Relaxed structures from a DFT study of these cases:
- a 2-atom Ag cluster on monolayer 1T-HfS2
- a single Ag adatom on monolayer 1T-HfS2
- a 3-atom Ag cluster on monolayer 1T-HfS2
- a 4-atom Ag cluster on monolayer 1T-HfS2
- a 5-atom Ag cluster on monolayer 1T-HfS2
- a 6-atom Ag cluster on monolayer 1T-HfS2

They can include metastable forms and reference structures, such as a clean host or a free molecule. Learned potentials proposed many of the starting structures, and made any amorphous part.

A clean slab (16 Hf and 32 S atoms), relaxed in r2SCAN+rVV10:
48
Lattice="14.534 0 0 7.267 12.5868 0 0 0 21.4" pbc="T T F"
S 3.634 2.098 2
S 7.267 2.098 2
S 10.9 2.098 2
S 14.534 2.098 2
S 5.45 5.245 2
S 9.084 5.245 2
S 12.717 5.245 2
S 16.351 5.245 2
S 7.267 8.391 2
S 10.9 8.391 2
S 14.534 8.391 2
S 18.168 8.391 2
S 9.084 11.538 2
S 12.717 11.538 2
S 16.351 11.538 2
S 19.984 11.538 2
Hf 0 0 3.437
Hf 3.634 0 3.437
Hf 7.267 0 3.437
Hf 10.9 0 3.437
Hf 1.817 3.147 3.437
Hf 5.45 3.147 3.437
Hf 9.084 3.147 3.437
Hf 12.717 3.147 3.437
Hf 3.634 6.293 3.437
Hf 7.267 6.293 3.437
Hf 10.9 6.293 3.437
Hf 14.534 6.293 3.437
Hf 5.45 9.44 3.437
Hf 9.084 9.44 3.437
Hf 12.717 9.44 3.437
Hf 16.351 9.44 3.437
S 1.817 1.049 4.874
S 5.45 1.049 4.874
S 9.084 1.049 4.874
S 12.717 1.049 4.874
S 3.634 4.196 4.874
S 7.267 4.196 4.874
S 10.9 4.196 4.874
S 14.534 4.196 4.874
S 5.45 7.342 4.874
S 9.084 7.342 4.874
S 12.717 7.342 4.874
S 16.351 7.342 4.874
S 7.267 10.489 4.874
S 10.9 10.489 4.874
S 14.534 10.489 4.874
S 18.168 10.489 4.874

A slab (1 Ag, 16 Hf and 32 S atoms, net moment 0.9 μB), relaxed in r2SCAN+rVV10:
49
Lattice="14.534 0 0 7.267 12.5868 0 0 0 21.4" pbc="T T F"
S 3.641 2.103 2.031
S 7.25 2.097 2.008
S 10.905 2.114 2.004
S 14.565 2.099 2.006
S 5.441 5.23 2.008
S 9.067 5.234 1.962
S 12.748 5.237 1.962
S 16.373 5.233 2.006
S 7.284 8.387 2.003
S 10.91 8.422 1.962
S 14.534 8.391 2.001
S 18.174 8.386 2
S 16.35 11.546 2
S 19.996 11.545 1.998
S 9.101 11.563 2.005
S 12.718 11.564 2.006
Hf 10.902 6.295 3.265
Hf 9.053 3.12 3.416
Hf 12.75 3.12 3.418
Hf 7.229 6.28 3.416
Hf 14.57 6.278 3.418
Hf 16.354 9.441 3.429
Hf 19.98 9.444 3.432
Hf 9.077 9.482 3.418
Hf 12.723 9.48 3.418
Hf 18.169 12.581 3.432
Hf -0.002 -0.001 3.456
Hf 3.631 0.011 3.478
Hf 1.825 3.14 3.478
Hf 5.437 3.139 3.478
Hf 18.165 6.296 3.456
Hf 14.536 12.583 3.456
S 1.802 1.041 4.913
S 5.451 1.042 4.913
S 12.705 1.049 4.882
S 9.082 1.05 4.882
S 3.628 4.199 4.913
S 7.278 4.202 4.885
S 10.892 4.183 4.861
S 14.509 4.202 4.887
S 5.451 7.34 4.882
S 9.069 7.341 4.861
S 12.718 7.343 4.86
S 16.338 7.341 4.883
S 7.261 10.477 4.882
S 10.893 10.464 4.887
S 14.527 10.478 4.883
S 18.162 10.485 4.878
Ag 10.901 6.293 6.319

A slab (1 Ag, 16 Hf and 32 S atoms), relaxed in r2SCAN+rVV10:
49
Lattice="14.534 0 0 7.267 12.5868 0 0 0 21.4" pbc="T T F"
S 3.636 2.099 2.031
S 7.248 2.097 2.006
S 10.903 2.11 2.002
S 14.557 2.097 2.006
S 5.44 5.229 2.006
S 9.066 5.235 1.961
S 12.739 5.236 1.961
S 16.366 5.229 2.006
S 7.279 8.386 2.002
S 10.903 8.414 1.96
S 14.527 8.387 2
S 18.17 8.388 1.999
S 16.348 11.542 1.999
S 19.991 11.542 2
S 9.094 11.559 2.007
S 12.712 11.558 2.006
Hf 10.9 6.294 3.273
Hf 9.054 3.122 3.418
Hf 12.748 3.122 3.419
Hf 7.23 6.28 3.418
Hf 14.569 6.279 3.416
Hf 16.352 9.441 3.43
Hf 19.981 9.443 3.434
Hf 9.078 9.479 3.419
Hf 12.722 9.477 3.417
Hf 18.168 12.582 3.434
Hf 3.632 0.011 3.476
Hf 14.532 -0.001 3.455
Hf 1.825 3.14 3.477
Hf 5.439 3.14 3.478
Hf 18.166 6.296 3.453
Hf 14.536 12.584 3.453
S 1.808 1.043 4.912
S 5.455 1.043 4.912
S 9.085 1.054 4.882
S 12.712 1.054 4.882
S 3.631 4.203 4.912
S 7.282 4.204 4.887
S 10.899 4.183 4.867
S 14.516 4.204 4.886
S 5.455 7.341 4.882
S 9.073 7.347 4.867
S 12.725 7.346 4.865
S 16.342 7.341 4.881
S 7.269 10.482 4.882
S 10.899 10.469 4.886
S 14.528 10.482 4.881
S 18.165 10.488 4.876
Ag 10.902 6.294 6.32

A slab (1 Ag, 16 Hf and 32 S atoms), relaxed in r2SCAN+rVV10:
49
Lattice="14.534 0 0 7.267 12.5868 0 0 0 21.4" pbc="T T F"
S 3.633 2.112 1.98
S 7.268 2.097 1.994
S 10.901 2.099 2
S 14.533 2.097 1.996
S 5.438 5.237 1.979
S 9.087 5.249 1.998
S 12.715 5.249 1.999
S 16.363 5.237 1.98
S 7.272 8.392 1.998
S 10.901 8.391 2.043
S 14.53 8.391 1.998
S 18.168 8.392 1.994
S 9.086 11.534 1.999
S 12.715 11.534 1.998
S 16.35 11.538 1.999
S 19.986 11.537 2
Hf 7.275 0.007 3.438
Hf 10.9 0 3.436
Hf 14.526 0.008 3.44
Hf 3.633 0.054 3.402
Hf 5.453 3.144 3.445
Hf 9.081 3.135 3.439
Hf 12.72 3.135 3.44
Hf 16.347 3.144 3.447
Hf 7.22 6.266 3.4
Hf 10.9 6.258 3.422
Hf 14.581 6.266 3.402
Hf 18.167 6.297 3.445
Hf 16.361 9.444 3.438
Hf 19.973 9.444 3.439
Hf 9.053 9.458 3.421
Hf 12.747 9.458 3.419
S 9.084 1.049 4.885
S 12.717 1.049 4.886
S 1.821 1.051 4.875
S 5.447 1.051 4.874
S 3.634 4.196 4.878
S 7.262 4.198 4.874
S 10.9 4.199 4.888
S 14.538 4.198 4.875
S 5.45 7.337 4.873
S 9.026 7.309 4.902
S 12.775 7.31 4.904
S 16.351 7.338 4.874
S 7.27 10.487 4.888
S 14.532 10.488 4.886
S 18.168 10.489 4.885
S 10.902 10.554 4.903
Ag 10.9 8.391 6.185

A clean slab (16 Hf and 32 S atoms), relaxed in PBEsol:
48
Lattice="14.3895 0 0 7.1948 12.4617 0 0 0 21.1873" pbc="T T F"
S 3.597 2.077 1.957
S 7.195 2.077 1.957
S 10.792 2.077 1.957
S 14.389 2.077 1.957
S 5.396 5.192 1.957
S 8.993 5.192 1.957
S 12.591 5.192 1.957
S 16.188 5.192 1.957
S 7.195 8.308 1.957
S 10.792 8.308 1.957
S 14.389 8.308 1.957
S 17.987 8.308 1.957
S 8.993 11.423 1.957
S 12.591 11.423 1.957
S 16.188 11.423 1.957
S 19.786 11.423 1.957
Hf 0 0 3.403
Hf 3.597 0 3.403
Hf 7.195 0 3.403
Hf 10.792 0 3.403
Hf 1.799 3.115 3.403
Hf 5.396 3.115 3.403
Hf 8.993 3.115 3.403
Hf 12.591 3.115 3.403
Hf 3.597 6.231 3.403
Hf 7.195 6.231 3.403
Hf 10.792 6.231 3.403
Hf 14.39 6.231 3.403
Hf 5.396 9.346 3.403
Hf 8.993 9.346 3.403
Hf 12.591 9.346 3.403
Hf 16.188 9.346 3.403
S 1.799 1.038 4.848
S 5.396 1.038 4.848
S 8.993 1.038 4.848
S 12.591 1.038 4.848
S 3.597 4.154 4.848
S 7.195 4.154 4.848
S 10.792 4.154 4.848
S 14.39 4.154 4.848
S 5.396 7.269 4.848
S 8.993 7.269 4.848
S 12.591 7.269 4.848
S 16.188 7.269 4.848
S 7.195 10.385 4.848
S 10.792 10.385 4.848
S 14.39 10.385 4.848
S 17.987 10.385 4.848

A slab (1 Ag, 16 Hf and 32 S atoms), relaxed in PBEsol:
49
Lattice="14.3895 0 0 7.1948 12.4617 0 0 0 21.1873" pbc="T T F"
S 8.972 5.18 1.921
S 12.611 5.18 1.921
S 10.791 8.332 1.921
S 3.597 2.077 1.992
S 7.168 2.075 1.963
S 10.792 2.091 1.959
S 14.415 2.074 1.963
S 5.381 5.17 1.963
S 16.202 5.17 1.963
S 7.207 8.3 1.959
S 14.375 8.3 1.958
S 17.986 8.3 1.951
S 9.003 11.446 1.963
S 12.579 11.447 1.963
S 16.18 11.427 1.951
S 19.792 11.427 1.951
Hf 10.792 6.231 3.243
Hf 3.598 0.012 3.448
Hf 7.197 -0.001 3.418
Hf 14.387 -0.001 3.419
Hf 1.809 3.109 3.448
Hf 5.386 3.11 3.448
Hf 8.962 3.09 3.383
Hf 12.622 3.09 3.384
Hf 7.157 6.216 3.384
Hf 14.427 6.216 3.383
Hf 17.987 6.233 3.418
Hf 16.192 9.348 3.392
Hf 19.781 9.349 3.393
Hf 8.987 9.386 3.384
Hf 12.597 9.386 3.384
Hf 17.987 12.456 3.393
S 10.793 4.129 4.847
S 8.972 7.283 4.846
S 12.614 7.283 4.846
S 17.988 10.385 4.845
S 1.79 1.033 4.89
S 5.406 1.034 4.889
S 9 1.042 4.854
S 12.586 1.042 4.855
S 3.598 4.166 4.89
S 7.214 4.165 4.86
S 14.372 4.165 4.86
S 5.402 7.273 4.854
S 16.184 7.273 4.853
S 7.196 10.379 4.855
S 10.793 10.365 4.86
S 14.39 10.379 4.853
Ag 10.792 6.231 6.202

A clean slab (16 Hf and 32 S atoms), relaxed in rev-vdW-DF2:
48
Lattice="14.5171 0 0 7.2586 12.5722 0 0 0 21.3752" pbc="T T F"
S 3.629 2.095 1.983
S 7.258 2.095 1.983
S 10.888 2.095 1.983
S 14.517 2.095 1.983
S 5.444 5.238 1.983
S 9.073 5.238 1.983
S 12.702 5.238 1.983
S 16.332 5.238 1.983
S 7.259 8.382 1.983
S 10.888 8.382 1.983
S 14.517 8.382 1.983
S 18.146 8.382 1.983
S 9.073 11.524 1.983
S 12.703 11.524 1.983
S 16.332 11.524 1.983
S 19.961 11.524 1.983
Hf 0 0 3.433
Hf 3.629 0 3.433
Hf 7.258 0 3.433
Hf 10.888 0 3.433
Hf 1.815 3.143 3.433
Hf 5.444 3.143 3.433
Hf 9.073 3.143 3.433
Hf 12.703 3.143 3.433
Hf 3.629 6.286 3.433
Hf 7.258 6.286 3.433
Hf 10.888 6.286 3.433
Hf 14.517 6.286 3.433
Hf 5.444 9.429 3.433
Hf 9.073 9.429 3.433
Hf 12.703 9.429 3.433
Hf 16.332 9.429 3.433
S 1.815 1.048 4.883
S 5.444 1.048 4.883
S 9.073 1.048 4.883
S 12.702 1.048 4.883
S 3.629 4.191 4.883
S 7.258 4.191 4.883
S 10.888 4.191 4.883
S 14.517 4.191 4.883
S 5.444 7.334 4.883
S 9.073 7.334 4.883
S 12.702 7.334 4.883
S 16.332 7.334 4.883
S 7.258 10.477 4.883
S 10.888 10.477 4.883
S 14.517 10.477 4.883
S 18.146 10.477 4.883

A slab (1 Ag, 16 Hf and 32 S atoms), relaxed in rev-vdW-DF2:
49
Lattice="14.5171 0 0 7.2586 12.5722 0 0 0 21.3752" pbc="T T F"
S 9.053 5.226 1.949
S 12.725 5.226 1.948
S 10.889 8.407 1.948
S 3.63 2.096 2.014
S 7.233 2.09 1.989
S 10.889 2.108 1.986
S 14.544 2.091 1.989
S 5.427 5.219 1.989
S 16.35 5.219 1.988
S 7.27 8.376 1.986
S 14.508 8.376 1.985
S 18.148 8.373 1.98
S 16.325 11.53 1.98
S 19.969 11.529 1.981
S 9.083 11.55 1.988
S 12.694 11.551 1.988
Hf 10.888 6.287 3.269
Hf 9.04 3.115 3.412
Hf 12.736 3.115 3.413
Hf 7.218 6.271 3.412
Hf 14.556 6.27 3.411
Hf 16.336 9.431 3.424
Hf 19.956 9.433 3.427
Hf 9.066 9.472 3.413
Hf 12.709 9.472 3.411
Hf 18.147 12.566 3.427
Hf 3.628 0.013 3.476
Hf 1.825 3.136 3.476
Hf 5.432 3.136 3.476
Hf 18.145 6.289 3.452
Hf 14.519 12.569 3.452
Hf 21.773 12.571 3.453
S 1.806 1.043 4.924
S 5.451 1.043 4.923
S 9.079 1.051 4.891
S 12.696 1.051 4.892
S 3.629 4.199 4.924
S 7.275 4.201 4.894
S 10.888 4.173 4.869
S 14.499 4.2 4.894
S 5.45 7.337 4.891
S 9.057 7.343 4.869
S 12.718 7.343 4.868
S 16.324 7.337 4.891
S 7.258 10.469 4.892
S 10.887 10.457 4.895
S 14.517 10.468 4.891
S 18.146 10.476 4.886
Ag 10.889 6.287 6.322

A slab (2 Ag, 16 Hf and 32 S atoms), relaxed in r2SCAN+rVV10:
50
Lattice="14.534 0 0 7.267 12.5868 0 0 0 21.4" pbc="T T F"
S 3.644 2.098 2.011
S 7.276 2.095 2.012
S 10.902 2.098 2.016
S 14.521 2.089 2.002
S 5.467 5.235 1.977
S 9.087 5.238 2.003
S 12.704 5.235 1.985
S 16.35 5.233 1.967
S 7.271 8.396 2.001
S 10.9 8.394 2.001
S 14.532 8.415 1.997
S 18.176 8.422 1.98
S 9.084 11.545 2.012
S 12.72 11.547 2.01
S 16.353 11.536 2.011
S 19.985 11.547 2.011
Hf 5.469 3.142 3.437
Hf 16.331 3.138 3.406
Hf 7.266 6.293 3.427
Hf 10.902 6.296 3.432
Hf 14.531 6.296 3.393
Hf 18.165 6.309 3.364
Hf 9.085 9.441 3.44
Hf 12.718 9.439 3.436
Hf 19.983 9.441 3.435
Hf 3.635 0 3.451
Hf 9.089 3.145 3.451
Hf 12.716 3.154 3.458
Hf 16.351 9.435 3.46
Hf 7.265 12.584 3.455
Hf 14.537 12.578 3.458
Hf 18.165 12.585 3.453
S 9.083 1.049 4.893
S 1.813 1.063 4.88
S 5.449 1.052 4.886
S 12.716 1.05 4.889
S 3.63 4.204 4.865
S 7.264 4.204 4.88
S 10.9 4.204 4.885
S 14.538 4.21 4.868
S 5.43 7.329 4.858
S 9.079 7.339 4.871
S 12.724 7.333 4.866
S 16.353 7.308 4.853
S 7.264 10.482 4.881
S 10.898 10.485 4.88
S 14.528 10.48 4.889
S 18.172 10.48 4.887
Ag 17.05 5.443 6.757
Ag 15.701 6.169 8.8

A slab (2 Ag, 16 Hf and 32 S atoms, net moment 0.6 μB), relaxed in r2SCAN+rVV10:
50
Lattice="14.534 0 0 7.267 12.5868 0 0 0 21.4" pbc="T T F"
S 12.731 11.53 1.942
S 3.621 2.126 1.969
S 7.273 2.116 1.967
S 10.91 2.089 2.01
S 14.547 2.09 2.028
S 9.079 5.247 1.996
S 12.729 5.24 2.01
S 5.44 5.267 2.002
S 16.359 5.259 2.024
S 7.242 8.388 2.002
S 10.887 8.377 1.967
S 14.564 8.386 2.008
S 18.168 8.39 2.036
S 9.053 11.534 1.97
S 16.369 11.514 2.008
S 19.976 11.523 2.025
Hf 3.633 0.001 3.297
Hf 7.284 0.018 3.37
Hf 5.457 3.173 3.414
Hf 9.088 3.151 3.428
Hf 16.351 3.181 3.441
Hf 7.268 6.292 3.446
Hf 10.9 6.288 3.428
Hf 9.064 9.42 3.414
Hf 12.711 9.417 3.369
Hf 21.772 12.571 3.441
Hf 10.895 0.001 3.46
Hf 12.717 3.147 3.454
Hf 3.639 6.297 3.486
Hf 14.53 6.298 3.461
Hf 5.45 9.433 3.485
Hf 16.377 9.425 3.477
S 5.454 1.046 4.829
S 10.905 10.486 4.828
S 1.831 1.04 4.891
S 9.057 1.046 4.873
S 12.72 1.046 4.897
S 3.645 4.176 4.896
S 7.265 4.186 4.875
S 10.895 4.199 4.88
S 14.537 4.195 4.897
S 5.464 7.335 4.915
S 9.091 7.348 4.874
S 16.344 7.341 4.919
S 12.706 7.367 4.872
S 7.29 10.489 4.895
S 14.503 10.507 4.887
S 18.166 10.495 4.918
Ag 3.558 0.042 6.532
Ag 13.115 11.283 6.864

A slab (2 Ag, 16 Hf and 32 S atoms, net moment 0.6 μB), relaxed in r2SCAN+rVV10:
50
Lattice="14.534 0 0 7.267 12.5868 0 0 0 21.4" pbc="T T F"
S 10.917 8.384 1.944
S 3.624 2.118 2.004
S 7.263 2.102 1.998
S 10.911 2.095 2.01
S 14.544 2.114 2.022
S 5.427 5.241 2.003
S 9.071 5.231 1.97
S 12.747 5.24 2.008
S 16.352 5.244 2.035
S 7.236 8.387 1.969
S 14.552 8.37 2.007
S 18.16 8.376 2.023
S 16.36 11.53 2.009
S 19.998 11.53 2.026
S 9.073 11.569 1.969
S 12.724 11.557 1.97
Hf 9.083 9.443 3.292
Hf 3.639 0.025 3.421
Hf 7.269 0.003 3.428
Hf 14.534 0.035 3.439
Hf 5.451 3.142 3.447
Hf 9.082 3.14 3.431
Hf 7.245 6.273 3.415
Hf 10.896 6.27 3.369
Hf 19.955 9.425 3.439
Hf 12.734 9.459 3.376
Hf 10.9 0 3.451
Hf 1.822 3.149 3.485
Hf 12.715 3.151 3.459
Hf 3.631 6.286 3.484
Hf 14.561 6.278 3.476
Hf 16.343 9.441 3.457
S 9.085 7.341 4.828
S 10.901 10.485 4.833
S 1.824 1.03 4.898
S 5.45 1.039 4.878
S 12.72 1.048 4.894
S 9.079 1.051 4.88
S 3.647 4.188 4.915
S 7.273 4.202 4.875
S 10.89 4.221 4.873
S 14.527 4.193 4.917
S 5.472 7.343 4.894
S 16.35 7.349 4.917
S 12.691 7.359 4.888
S 7.281 10.482 4.888
S 14.509 10.487 4.875
S 18.17 10.486 4.894
Ag 9.012 9.497 6.524
Ag 11.27 8.091 6.843

A slab (2 Ag, 16 Hf and 32 S atoms, net moment 0.1 μB), relaxed in r2SCAN+rVV10:
50
Lattice="14.534 0 0 7.267 12.5868 0 0 0 21.4" pbc="T T F"
S 3.628 2.094 2.005
S 7.246 2.086 1.965
S 10.919 2.085 1.968
S 14.541 2.092 2.007
S 5.447 5.247 2.001
S 12.724 5.248 2.003
S 16.351 5.242 2.009
S 9.082 5.267 1.968
S 7.269 8.4 2.004
S 10.899 8.4 2.007
S 14.532 8.393 2.01
S 18.172 8.394 2.008
S 9.084 11.539 2.019
S 12.712 11.535 2.006
S 16.351 11.534 2.002
S 19.993 11.535 2.005
Hf 9.082 3.146 3.32
Hf 5.44 3.143 3.43
Hf 12.726 3.143 3.429
Hf 3.634 6.294 3.442
Hf 7.264 6.305 3.43
Hf 10.902 6.303 3.43
Hf 14.535 6.294 3.444
Hf 16.352 9.439 3.442
Hf 14.526 12.58 3.43
Hf 18.177 12.579 3.43
Hf 0.001 -0.001 3.457
Hf 3.633 -0.001 3.456
Hf 1.817 3.147 3.451
Hf 5.451 9.44 3.452
Hf 9.083 9.441 3.457
Hf 12.718 9.44 3.451
S 1.817 1.05 4.891
S 5.459 1.054 4.88
S 9.085 1.067 4.852
S 12.708 1.055 4.88
S 3.641 4.194 4.881
S 7.284 4.187 4.851
S 10.883 4.186 4.851
S 14.525 4.192 4.881
S 5.454 7.338 4.883
S 9.084 7.332 4.88
S 12.71 7.336 4.881
S 16.352 7.343 4.881
S 7.264 10.488 4.894
S 10.902 10.488 4.891
S 14.536 10.496 4.881
S 18.166 10.495 4.883
Ag 9.083 3.145 6.577
Ag 9.079 3.177 9.144

A slab (2 Ag, 16 Hf and 32 S atoms), relaxed in r2SCAN+rVV10:
50
Lattice="14.534 0 0 7.267 12.5868 0 0 0 21.4" pbc="T T F"
S 3.641 2.096 2.008
S 7.269 2.109 2.008
S 10.897 2.104 1.997
S 14.535 2.099 1.996
S 5.457 5.242 2.01
S 9.079 5.247 2.021
S 12.711 5.245 1.999
S 16.352 5.236 1.995
S 7.273 8.386 2.009
S 10.893 8.384 2.008
S 14.517 8.387 1.975
S 18.181 8.382 1.976
S 9.091 11.532 2.007
S 12.722 11.535 2.013
S 19.996 11.543 1.991
S 16.344 11.554 1.975
Hf 16.355 9.438 3.336
Hf 0 0 3.43
Hf 3.631 0.001 3.448
Hf 7.269 0.025 3.429
Hf 10.909 0.003 3.43
Hf 1.818 3.147 3.432
Hf 12.718 3.144 3.431
Hf 3.636 6.289 3.436
Hf 14.533 6.284 3.433
Hf 5.454 9.442 3.433
Hf 12.696 9.427 3.428
Hf 5.447 3.154 3.453
Hf 9.09 3.151 3.455
Hf 7.26 6.297 3.47
Hf 10.899 6.286 3.454
Hf 9.075 9.439 3.452
S 18.159 10.487 4.848
S 1.815 1.05 4.876
S 5.456 1.046 4.882
S 9.087 1.039 4.879
S 12.716 1.046 4.872
S 3.627 4.201 4.884
S 7.265 4.192 4.893
S 10.909 4.19 4.889
S 14.535 4.197 4.873
S 5.439 7.349 4.889
S 9.086 7.346 4.893
S 12.726 7.345 4.88
S 16.347 7.351 4.852
S 7.258 10.492 4.883
S 10.906 10.485 4.881
S 14.538 10.486 4.87
Ag 16.255 9.514 6.577
Ag 17.555 8.912 8.711

A slab (2 Ag, 16 Hf and 32 S atoms, net moment 0.5 μB), relaxed in PBEsol:
50
Lattice="14.3895 0 0 7.1948 12.4617 0 0 0 21.1873" pbc="T T F"
S 3.594 2.101 1.942
S 7.19 2.098 1.928
S 10.799 2.066 1.95
S 8.984 5.198 1.942
S 12.604 5.192 1.949
S 10.771 8.301 1.927
S 8.971 11.415 1.942
S 12.595 11.421 1.914
S 14.41 2.065 1.973
S 5.386 5.207 1.964
S 16.205 5.213 1.973
S 7.177 8.309 1.965
S 14.425 8.307 1.963
S 17.987 8.308 1.998
S 16.207 11.393 1.964
S 19.776 11.399 1.974
Hf 3.593 0.003 3.279
Hf 7.215 0.015 3.336
Hf 12.588 9.321 3.335
Hf 10.783 0 3.413
Hf 5.406 3.144 3.408
Hf 8.997 3.118 3.378
Hf 12.588 3.117 3.399
Hf 16.185 3.158 3.395
Hf 7.196 6.23 3.406
Hf 10.791 6.226 3.378
Hf 14.385 6.239 3.412
Hf 8.974 9.323 3.408
Hf 21.546 12.443 3.396
Hf 3.607 6.236 3.453
Hf 5.396 9.335 3.453
Hf 16.214 9.331 3.462
S 5.421 1.037 4.828
S 8.971 1.039 4.841
S 10.789 4.156 4.837
S 12.58 7.289 4.84
S 10.806 10.364 4.827
S 12.588 1.042 4.856
S 1.779 1.05 4.874
S 3.599 4.135 4.875
S 7.207 4.146 4.852
S 14.385 4.155 4.855
S 5.413 7.259 4.893
S 9.006 7.262 4.852
S 16.177 7.261 4.893
S 7.211 10.393 4.875
S 14.361 10.401 4.864
S 17.989 10.399 4.894
Ag 3.527 0.044 6.347
Ag 12.99 11.166 6.771

A slab (2 Ag, 16 Hf and 32 S atoms), relaxed in rev-vdW-DF2:
50
Lattice="14.5171 0 0 7.2586 12.5722 0 0 0 21.3752" pbc="T T F"
S 7.272 2.119 1.933
S 10.874 8.358 1.933
S 12.714 11.518 1.923
S 3.613 2.121 1.961
S 10.908 2.083 1.992
S 14.538 2.083 2.028
S 9.069 5.241 1.961
S 12.723 5.227 1.992
S 16.343 5.245 2.016
S 5.429 5.26 1.976
S 7.233 8.384 1.976
S 14.558 8.368 2
S 18.128 8.392 2.034
S 9.042 11.526 1.962
S 16.364 11.495 2
S 19.961 11.512 2.016
Hf 3.629 0 3.307
Hf 7.264 0.013 3.363
Hf 9.074 3.143 3.404
Hf 5.458 3.157 3.414
Hf 7.257 6.287 3.416
Hf 10.889 6.285 3.404
Hf 9.069 9.41 3.414
Hf 12.694 9.418 3.364
Hf 12.704 3.142 3.462
Hf 16.336 3.174 3.455
Hf 3.636 6.297 3.474
Hf 14.511 6.301 3.454
Hf 5.437 9.418 3.474
Hf 16.321 9.435 3.527
Hf 18.13 12.57 3.454
Hf 21.751 12.553 3.456
S 5.463 1.053 4.822
S 10.893 10.458 4.822
S 1.847 1.029 4.917
S 12.704 1.046 4.91
S 9.043 1.05 4.876
S 3.647 4.176 4.903
S 7.264 4.184 4.868
S 10.877 4.197 4.875
S 14.52 4.191 4.909
S 5.464 7.322 4.916
S 9.081 7.331 4.868
S 16.32 7.325 4.935
S 12.685 7.358 4.876
S 7.28 10.469 4.904
S 14.452 10.514 4.905
S 18.148 10.491 4.935
Ag 10.946 12.54 6.575
Ag 13.23 11.225 7.099

A slab (2 Ag, 16 Hf and 32 S atoms, net moment 0.1 μB), relaxed in PBEsol:
50
Lattice="14.3895 0 0 7.1948 12.4617 0 0 0 21.1873" pbc="T T F"
S 7.178 2.067 1.928
S 10.809 2.068 1.927
S 8.994 5.212 1.927
S 3.591 2.071 1.96
S 14.395 2.071 1.96
S 5.391 5.196 1.963
S 12.595 5.195 1.962
S 16.188 5.19 1.963
S 7.197 8.316 1.961
S 10.79 8.316 1.96
S 14.387 8.309 1.964
S 17.989 8.309 1.964
S 8.993 11.423 1.972
S 12.582 11.421 1.961
S 16.188 11.417 1.963
S 19.794 11.421 1.961
Hf 8.993 3.115 3.291
Hf 0.002 -0.001 3.42
Hf 3.595 -0.001 3.421
Hf 1.798 3.117 3.414
Hf 5.384 3.111 3.397
Hf 12.603 3.111 3.397
Hf 7.193 6.243 3.396
Hf 10.795 6.243 3.397
Hf 14.391 6.232 3.408
Hf 17.985 6.232 3.408
Hf 5.395 9.346 3.414
Hf 8.994 9.348 3.42
Hf 12.592 9.345 3.414
Hf 16.188 9.344 3.409
Hf 14.38 12.453 3.397
Hf 17.997 12.454 3.396
S 8.993 1.047 4.834
S 7.202 4.149 4.834
S 10.785 4.15 4.834
S 1.799 1.042 4.864
S 5.402 1.042 4.853
S 12.585 1.042 4.853
S 3.603 4.151 4.856
S 14.384 4.151 4.856
S 5.402 7.265 4.855
S 8.993 7.263 4.853
S 12.586 7.266 4.856
S 16.188 7.269 4.857
S 7.192 10.383 4.864
S 10.795 10.383 4.864
S 14.39 10.391 4.856
S 17.986 10.392 4.855
Ag 8.994 3.115 6.414
Ag 8.993 3.126 8.985

A slab (2 Ag, 16 Hf and 32 S atoms, net moment 0.1 μB), relaxed in rev-vdW-DF2:
50
Lattice="14.5171 0 0 7.2586 12.5722 0 0 0 21.3752" pbc="T T F"
S 3.621 2.088 1.988
S 7.242 2.085 1.952
S 10.907 2.087 1.951
S 14.525 2.09 1.988
S 5.436 5.243 1.987
S 12.708 5.242 1.986
S 16.332 5.236 1.991
S 9.076 5.259 1.95
S 7.26 8.392 1.99
S 10.887 8.391 1.988
S 14.515 8.383 1.992
S 18.148 8.383 1.992
S 9.074 11.525 2.001
S 12.691 11.521 1.989
S 16.332 11.516 1.987
S 19.97 11.521 1.99
Hf 9.073 3.144 3.321
Hf 5.432 3.138 3.424
Hf 12.714 3.139 3.425
Hf 16.331 3.145 3.447
Hf 7.257 6.296 3.423
Hf 10.89 6.298 3.426
Hf 14.518 6.287 3.439
Hf 18.144 6.287 3.441
Hf 5.443 9.429 3.448
Hf 12.704 9.428 3.447
Hf 16.332 9.426 3.441
Hf 14.507 12.564 3.424
Hf 18.155 12.566 3.424
Hf 0.002 0 3.453
Hf 9.075 9.431 3.453
Hf 10.885 12.571 3.455
S 1.814 1.052 4.901
S 5.452 1.052 4.888
S 9.072 1.061 4.858
S 12.694 1.052 4.888
S 3.637 4.187 4.891
S 7.27 4.183 4.858
S 10.877 4.184 4.859
S 14.51 4.189 4.891
S 5.452 7.327 4.889
S 9.072 7.325 4.888
S 12.697 7.328 4.892
S 16.33 7.333 4.894
S 7.256 10.475 4.899
S 10.892 10.475 4.901
S 14.518 10.486 4.891
S 18.145 10.487 4.89
Ag 9.074 3.142 6.587
Ag 9.069 3.171 9.172

A slab (3 Ag, 16 Hf and 32 S atoms), relaxed in r2SCAN+rVV10:
51
Lattice="14.534 0 0 7.267 12.5868 0 0 0 21.4" pbc="T T F"
S 3.631 2.097 2.012
S 7.27 2.095 2.018
S 10.906 2.1 2.02
S 14.535 2.12 1.993
S 5.445 5.228 1.974
S 9.095 5.233 1.987
S 12.737 5.233 1.992
S 16.328 5.231 1.983
S 7.27 8.394 2.001
S 10.917 8.391 1.989
S 14.533 8.39 2.012
S 18.15 8.394 1.974
S 12.722 11.541 2.018
S 16.35 11.541 2.018
S 9.091 11.552 1.99
S 19.981 11.553 1.989
Hf 14.533 0.045 3.406
Hf 5.446 3.138 3.447
Hf 7.262 6.264 3.378
Hf 10.939 6.271 3.404
Hf 18.133 6.274 3.386
Hf 16.341 9.441 3.446
Hf 19.956 9.449 3.379
Hf 9.109 9.455 3.387
Hf 3.64 0.006 3.452
Hf 7.269 0.001 3.462
Hf 10.895 0.005 3.453
Hf 1.819 3.147 3.457
Hf 9.086 3.139 3.452
Hf 12.716 3.146 3.463
Hf 14.535 6.296 3.457
Hf 12.726 9.444 3.451
S 5.426 7.328 4.836
S 1.808 1.046 4.889
S 12.724 1.043 4.892
S 5.445 1.054 4.903
S 9.088 1.051 4.905
S 3.633 4.211 4.885
S 7.263 4.217 4.883
S 10.899 4.205 4.891
S 14.537 4.198 4.895
S 9.097 7.33 4.852
S 12.71 7.336 4.888
S 16.364 7.333 4.885
S 7.263 10.505 4.853
S 10.883 10.478 4.885
S 14.536 10.482 4.903
S 18.183 10.474 4.884
Ag 8.406 7.487 7.263
Ag 7.079 9.801 7.255
Ag 5.752 7.501 7.386
